Relaxed structures: Fm-3m PbF2(110) on Pbam PbZrO3(100)

4 cells of PbF2(110) on 1 of PbZrO3(100), with [1-10] along [001]; the film is strained by +0.1% and −1.7% in the plane and +0.9% along its normal. The learned potential PET-MAD placed the film on the substrate, for up to three pairs of terminations. DFT then relaxed up to 6 Å on each side of the interface, with the rest of the substrate held and the rest of the film rigid, and the same atoms of each slab alone.

The strained slab of Fm-3m PbF2(110) alone (72 F and 36 Pb atoms), relaxed in r2SCAN+rVV10:
108
Lattice="8.193 0 0 0 11.8044 0 0 0 30.24" pbc="T T F"
Pb 2.811 3.419 6.818
Pb 6.904 3.42 6.824
Pb 2.803 9.311 6.819
Pb 6.904 9.319 6.821
F 0.764 2.008 6.867
F 4.861 2.007 6.868
F 0.764 4.827 6.889
F 4.861 4.828 6.885
F 0.758 7.903 6.878
F 4.862 7.907 6.882
F 0.763 10.726 6.877
F 4.855 10.717 6.877
Pb 0.761 0.467 8.71
Pb 4.849 0.463 8.706
F 2.81 2.036 8.724
F 6.9 2.034 8.726
F 2.808 4.812 8.72
F 6.905 4.805 8.729
Pb 0.754 6.37 8.719
Pb 4.856 6.367 8.713
F 2.804 7.926 8.726
F 6.895 7.929 8.725
F 2.801 10.696 8.724
F 6.902 10.703 8.727
F 0.765 1.945 10.94
F 4.852 1.936 10.936
F 0.76 4.889 10.945
F 4.856 4.897 10.935
F 0.757 7.843 10.941
F 4.862 7.839 10.933
F 0.76 10.791 10.941
F 4.859 10.798 10.94
Pb 2.812 3.419 10.953
Pb 6.901 3.413 10.958
Pb 2.811 9.316 10.955
Pb 6.902 9.319 10.955
Pb 0.765 0.467 13.021
Pb 4.861 0.467 13.021
F 2.811 1.957 13.021
F 6.907 1.957 13.021
F 2.815 4.878 13.022
F 6.911 4.878 13.022
Pb 0.765 6.369 13.021
Pb 4.861 6.369 13.021
F 2.811 7.859 13.021
F 6.907 7.859 13.021
F 2.815 10.781 13.022
F 6.911 10.781 13.022
F 0.767 1.927 15.124
F 4.863 1.927 15.124
Pb 2.813 3.418 15.124
Pb 6.909 3.418 15.124
F 0.763 4.908 15.124
F 4.859 4.908 15.124
F 0.767 7.83 15.124
F 4.863 7.83 15.124
Pb 2.813 9.32 15.124
Pb 6.909 9.32 15.124
F 0.763 10.811 15.124
F 4.859 10.811 15.124
Pb 0.765 0.467 17.227
Pb 4.861 0.467 17.227
F 2.811 1.957 17.227
F 6.907 1.957 17.227
F 2.815 4.878 17.227
F 6.911 4.878 17.227
Pb 0.765 6.369 17.227
Pb 4.861 6.369 17.227
F 2.811 7.859 17.227
F 6.907 7.859 17.227
F 2.815 10.781 17.227
F 6.911 10.781 17.227
F 0.767 1.939 19.316
F 4.864 1.939 19.316
Pb 2.811 3.417 19.301
Pb 6.907 3.417 19.301
F 0.767 4.893 19.311
F 4.864 4.893 19.311
F 0.767 7.841 19.316
F 4.864 7.841 19.316
Pb 2.811 9.319 19.301
Pb 6.907 9.319 19.301
F 0.767 10.795 19.311
F 4.864 10.795 19.311
F 2.811 2.026 21.535
F 6.907 2.026 21.535
F 2.812 4.808 21.533
F 6.908 4.808 21.533
F 2.811 7.928 21.535
F 6.907 7.928 21.535
F 2.812 10.71 21.533
F 6.908 10.71 21.533
Pb 0.762 0.466 21.553
Pb 4.858 0.466 21.553
Pb 0.762 6.368 21.553
Pb 4.858 6.368 21.553
F 0.764 2.003 23.409
F 4.86 2.003 23.409
F 0.766 4.824 23.402
F 4.863 4.824 23.402
F 0.764 7.906 23.409
F 4.86 7.906 23.409
F 0.766 10.727 23.402
F 4.863 10.727 23.402
Pb 2.803 3.416 23.459
Pb 6.9 3.416 23.459
Pb 2.803 9.319 23.459
Pb 6.9 9.319 23.459

The interface (72 F, 84 O, 64 Pb and 28 Zr atoms), relaxed in r2SCAN+rVV10:
248
Lattice="8.193 0 0 0 11.8044 0 0 0 53.76" pbc="T T F"
O 0.007 1.377 6.957
O 4.104 1.502 7.012
Zr 2.041 1.475 7.55
Zr 6.163 1.473 7.55
Pb 8.182 10.057 7.634
Pb 4.089 4.586 7.824
O 2.058 3.02 8.661
O 6.141 3.011 8.67
O 6.246 11.742 8.746
O 1.964 11.758 8.761
O 1.409 8.964 8.936
O 6.775 8.955 8.936
O 2.587 5.87 8.953
O 5.597 5.867 8.953
Pb 8.192 7.52 10.035
Pb 4.096 7.162 10.1
O 4.095 3.99 10.299
Zr 1.996 4.463 10.338
Zr 6.194 4.461 10.337
O 8.192 4.584 10.294
Zr 2.071 10.354 10.309
Zr 6.12 10.352 10.311
O 4.096 9.983 10.43
Pb 8.191 1.55 10.578
Pb 4.093 1.709 10.648
O 0 10.818 10.722
O 1.896 2.721 11.567
O 6.296 2.724 11.571
O 2.292 5.879 11.822
O 5.897 5.881 11.82
O 1.703 8.872 11.838
O 6.491 8.872 11.837
O 2.407 11.7 11.883
O 5.786 11.702 11.879
O 0 1.11 12.958
Pb 0 10.284 13.014
Pb 4.096 10.354 12.971
O 4.096 1.858 13.101
Zr 2.051 7.371 13.202
Zr 6.142 7.371 13.202
Zr 2.051 1.469 13.302
Zr 6.142 1.469 13.302
O 4.096 7.76 13.404
Pb 0 4.382 13.491
Pb 4.096 4.452 13.534
O 0 7.013 13.546
O 1.786 3.086 14.541
O 6.407 3.086 14.541
O 2.232 0 14.722
O 5.961 0 14.722
O 2.439 5.902 14.722
O 5.754 5.902 14.722
O 1.786 8.718 14.904
O 6.407 8.718 14.904
O 0 4.792 15.898
Pb 4.096 7.352 15.911
O 4.096 4.045 16.041
Pb 0 7.422 15.954
Zr 2.051 10.335 16.142
Zr 6.142 10.335 16.142
Zr 2.051 4.433 16.242
Zr 6.142 4.433 16.242
O 4.096 9.947 16.344
Pb 0 1.52 16.431
Pb 4.096 1.45 16.474
O 0 10.694 16.487
O 1.786 2.816 17.481
O 6.407 2.816 17.481
O 2.439 0 17.663
O 5.754 0 17.663
O 2.232 5.902 17.663
O 5.961 5.902 17.663
O 1.786 8.989 17.844
O 6.407 8.989 17.844
O 0 1.11 18.838
Pb 0 10.284 18.894
Pb 4.096 10.354 18.851
O 4.096 1.858 18.981
Zr 2.051 7.371 19.083
Zr 6.142 7.371 19.083
Zr 2.051 1.469 19.183
Zr 6.142 1.469 19.183
O 4.096 7.76 19.284
Pb 0 4.382 19.371
Pb 4.096 4.452 19.414
O 0 7.013 19.427
O 1.786 3.086 20.421
O 6.407 3.086 20.421
O 2.232 0 20.603
O 5.961 0 20.603
O 2.439 5.902 20.603
O 5.754 5.902 20.603
O 1.786 8.718 20.785
O 6.407 8.718 20.785
O 0 4.792 21.779
Pb 0 7.422 21.834
Pb 4.096 7.352 21.791
O 4.096 4.045 21.921
Zr 2.051 10.335 22.023
Zr 6.142 10.335 22.023
Zr 2.051 4.433 22.123
Zr 6.142 4.433 22.123
O 4.096 9.947 22.225
Pb 4.105 1.33 22.269
Pb 8.18 1.449 22.376
O 8.192 10.645 22.367
O 2.392 0.123 23.428
O 5.816 0.142 23.414
O 1.661 2.958 23.531
O 6.537 2.965 23.526
O 2.244 5.907 23.53
O 5.942 5.914 23.531
O 1.875 9.093 23.761
O 6.302 9.11 23.782
O 0.003 0.995 24.648
Pb 4.092 10.033 24.674
Pb 8.189 10.244 24.744
O 4.088 7.747 24.785
O 4.1 1.832 24.931
Zr 2.096 1.471 25.016
Zr 6.112 1.481 25.034
Zr 2.005 7.345 24.995
Zr 6.175 7.346 24.994
O 8.184 7.333 25.134
Pb 0.015 4.232 25.213
Pb 4.091 4.693 25.213
O 6.8 2.85 26.407
O 1.465 2.872 26.402
O 2.631 5.981 26.419
O 5.565 5.986 26.431
O 6.251 0.009 26.504
O 1.842 0.065 26.572
O 2.243 8.82 26.613
O 5.863 8.793 26.654
Pb 4.116 7.274 27.607
Pb 0.082 1.666 27.658
Zr 1.99 10.324 27.771
Zr 6.071 10.359 27.769
O 8.127 10.28 28.265
O 4.03 10.472 28.282
F 2.082 9.144 29.745
F 1.965 11.739 29.716
F 6.182 11.721 29.659
Pb 3.093 4.514 29.841
Pb 7.199 4.635 29.844
F 6.055 9.128 29.796
F 1.178 3.108 29.928
F 5.282 5.983 30.039
F 5.284 3.223 30.076
F 1.188 5.91 30.117
Pb 8.048 10.43 30.473
Pb 3.955 10.565 30.479
F 3.169 3.297 31.917
F 7.312 3.295 31.927
F 3.224 5.932 31.944
F 7.288 5.93 31.918
Pb 1.23 1.756 32.002
Pb 5.357 1.773 32.004
Pb 1.288 7.439 31.967
Pb 5.355 7.463 31.971
F 7.3 0.39 32.252
F 3.199 0.47 32.33
F 3.222 8.833 32.289
F 7.315 8.757 32.355
F 1.207 3.13 34.03
F 5.31 3.142 34.003
F 1.22 6.108 34.018
F 5.307 6.099 34.041
Pb 3.245 4.623 34.108
Pb 7.352 4.63 34.104
F 1.164 0.238 34.2
F 5.287 0.23 34.212
F 1.201 9.037 34.239
F 5.268 9.037 34.233
Pb 3.218 10.518 34.196
Pb 7.316 10.509 34.193
F 3.231 0.177 36.236
F 7.327 0.177 36.236
Pb 1.181 1.668 36.236
Pb 5.277 1.668 36.236
F 3.227 3.159 36.236
F 7.324 3.159 36.236
F 3.231 6.08 36.236
F 7.327 6.08 36.236
Pb 1.181 7.571 36.236
Pb 5.277 7.571 36.236
F 3.227 9.061 36.236
F 7.324 9.061 36.236
F 1.179 0.207 38.339
F 5.275 0.207 38.339
F 1.183 3.129 38.339
F 5.279 3.129 38.339
Pb 3.229 4.62 38.338
Pb 7.325 4.62 38.338
F 1.179 6.11 38.339
F 5.275 6.11 38.339
F 1.183 9.031 38.339
F 5.279 9.031 38.339
Pb 3.229 10.522 38.338
Pb 7.325 10.522 38.338
F 3.231 0.177 40.441
F 7.327 0.177 40.441
Pb 1.181 1.668 40.441
Pb 5.277 1.668 40.441
F 3.227 3.159 40.441
F 7.324 3.159 40.441
F 3.231 6.08 40.441
F 7.327 6.08 40.441
Pb 1.181 7.571 40.441
Pb 5.277 7.571 40.441
F 3.227 9.061 40.441
F 7.324 9.061 40.441
F 1.183 0.192 42.526
F 5.28 0.192 42.526
F 1.183 3.14 42.53
F 5.28 3.14 42.53
Pb 3.227 4.619 42.516
Pb 7.324 4.619 42.516
F 1.183 6.094 42.526
F 5.28 6.094 42.526
F 1.183 9.042 42.53
F 5.28 9.042 42.53
Pb 3.227 10.521 42.516
Pb 7.324 10.521 42.516
F 3.228 0.107 44.747
F 7.324 0.107 44.747
F 3.227 3.227 44.75
F 7.323 3.227 44.75
F 3.228 6.009 44.747
F 7.324 6.009 44.747
F 3.227 9.129 44.75
F 7.323 9.129 44.75
Pb 1.178 1.667 44.767
Pb 5.274 1.667 44.767
Pb 1.178 7.569 44.767
Pb 5.274 7.569 44.767
F 1.182 0.123 46.617
F 5.279 0.123 46.617
F 1.18 3.205 46.623
F 5.276 3.205 46.623
F 1.182 6.026 46.617
F 5.279 6.026 46.617
F 1.18 9.107 46.623
F 5.276 9.107 46.623
Pb 3.219 4.618 46.673
Pb 7.316 4.618 46.673
Pb 3.219 10.52 46.673
Pb 7.316 10.52 46.673
